Relaxed structures from a DFT study of a vacancy of O in TiO2 (P42/mnm)

They can include metastable forms, forms that only their symmetry keeps from distorting, and reference structures, such as a clean host or a free molecule. Many lattices were held, and may come from another functional. Learned potentials proposed many of the starting structures, and made any amorphous part.

A supercell with the defect (95 O and 48 Ti atoms, net moment 2 μB), relaxed in HSE06:
143
Lattice="0 9.1924 8.8595 9.1924 0 -8.8595 0 9.1924 -8.8595" pbc="T T T"
O 7.809 7.788 -14.773
Ti 9.174 9.11 -14.737
O 8.32 5.495 -13.296
O 5.496 8.304 -13.282
O 8.306 10.074 -13.295
Ti 9.174 4.494 -11.79
O 7.803 7.789 -11.828
Ti 4.636 9.159 -11.849
Ti 9.149 9.219 -11.798
O 5.992 10.581 -11.815
O 7.773 12.376 -11.814
Ti 9.174 13.743 -11.848
O 8.296 10.105 -10.356
Ti 6.823 11.427 -10.382
O 8.29 5.47 -10.326
Ti 6.903 6.919 -10.273
O 5.473 8.293 -10.322
O 3.695 10.073 -10.311
O 5.496 12.884 -10.334
O 8.284 14.67 -10.342
O 7.768 3.177 -8.854
Ti 4.658 4.583 -8.858
Ti 9.166 4.61 -8.878
O 5.966 5.969 -8.932
O 3.166 7.753 -8.851
O 7.813 7.831 -8.917
Ti 0.031 9.191 -8.879
O 7.79 12.383 -8.881
Ti 9.1 13.76 -8.912
Ti 4.484 9.104 -8.847
O 1.404 10.589 -8.85
O 6.009 10.596 -8.84
O 3.199 12.372 -8.844
O 5.999 15.191 -8.842
Ti 2.134 6.729 -7.589
Ti 6.916 11.528 -7.476
O 8.303 0.889 -7.384
Ti 6.976 2.267 -7.384
O 5.474 3.717 -7.382
O 3.695 5.543 -7.373
O 8.284 5.467 -7.365
Ti 6.877 6.895 -7.373
O 0.949 8.282 -7.383
O 8.301 10.111 -7.378
Ti 2.245 11.482 -7.378
O 5.514 12.887 -7.38
O 8.329 14.695 -7.392
Ti 6.85 16.076 -7.376
O 5.42 8.275 -7.33
O 3.672 10.031 -7.338
O 6.005 1.408 -5.899
O 3.19 3.203 -5.896
O 7.782 3.19 -5.9
Ti 4.573 4.621 -5.925
O 1.533 6.122 -5.916
Ti 9.166 9.222 -5.918
Ti 4.809 9.413 -5.916
O 1.396 10.597 -5.906
O 6.066 10.65 -5.91
O 3.207 12.375 -5.911
O 7.822 12.416 -5.911
Ti 4.564 13.746 -5.903
Ti 9.128 13.729 -5.918
O 6.011 15.193 -5.914
O 5.965 5.956 -5.825
O 7.813 7.841 -5.837
Ti 6.878 2.348 -4.467
Ti 6.911 6.884 -4.499
O 5.444 8.288 -4.484
O 3.683 10.044 -4.487
O 3.711 0.9 -4.416
Ti 2.337 2.298 -4.43
O 0.905 3.719 -4.427
O 5.478 3.69 -4.414
O 3.679 5.521 -4.42
O 8.295 5.483 -4.427
O 0.939 8.284 -4.448
O 8.314 10.127 -4.421
Ti 2.267 11.445 -4.425
O 0.888 12.884 -4.429
O 5.509 12.887 -4.442
O 3.7 14.673 -4.439
Ti 6.911 16.027 -4.391
Ti 6.91 11.542 -4.344
Ti 2.135 6.731 -4.234
Ti 4.655 4.668 -2.951
O 3.192 7.782 -3.032
Ti 4.523 9.093 -2.984
O 1.409 10.591 -2.965
O 6.01 10.599 -2.979
O 3.2 12.371 -2.968
Ti 4.565 13.817 -2.96
O 1.393 15.191 -2.966
O 6.001 15.179 -2.979
O 3.204 16.984 -2.977
O 3.191 3.195 -2.938
O 1.328 5.936 -2.894
O 5.99 6.004 -2.933
O 7.784 7.809 -2.939
O 7.779 12.385 -2.93
Ti 2.312 16.081 -1.646
Ti 2.384 2.311 -1.472
O 0.88 3.688 -1.462
O 3.712 5.486 -1.458
Ti 6.938 6.977 -1.507
O 0.905 8.323 -1.472
O 5.474 8.298 -1.49
O 3.696 10.074 -1.492
O 8.3 10.091 -1.465
Ti 2.319 11.525 -1.469
O 0.88 12.881 -1.489
O 5.479 12.872 -1.481
O 3.687 14.681 -1.507
O 0.909 17.495 -1.481
Ti 2.304 6.911 -1.407
Ti 6.824 11.427 -1.438
O 1.361 15.142 -0.094
Ti 4.624 4.622 -0.008
O 7.8 7.794 -0.005
Ti 0.032 9.169 0.005
Ti 4.558 9.211 -0.01
O 1.409 10.61 0.003
O 5.996 10.591 0.013
O 3.187 12.393 -0.012
O 1.36 5.964 0.084
O 3.233 7.833 0.086
Ti 2.313 6.874 1.409
O 0.882 3.679 1.497
O 3.703 5.483 1.48
O 0.887 8.308 1.48
O 5.506 8.315 1.486
O 3.719 10.106 1.486
Ti 2.258 11.518 1.477
O 0.914 12.921 1.474
Ti 0.018 4.619 2.926
Ti 4.616 9.218 2.925
O 1.39 5.996 2.965
O 3.199 7.799 2.968
O 1.412 10.612 2.956
Ti 2.276 6.935 4.321
O 0.908 8.314 4.438
Ti 0.035 9.245 5.895
O 1.406 10.601 5.912
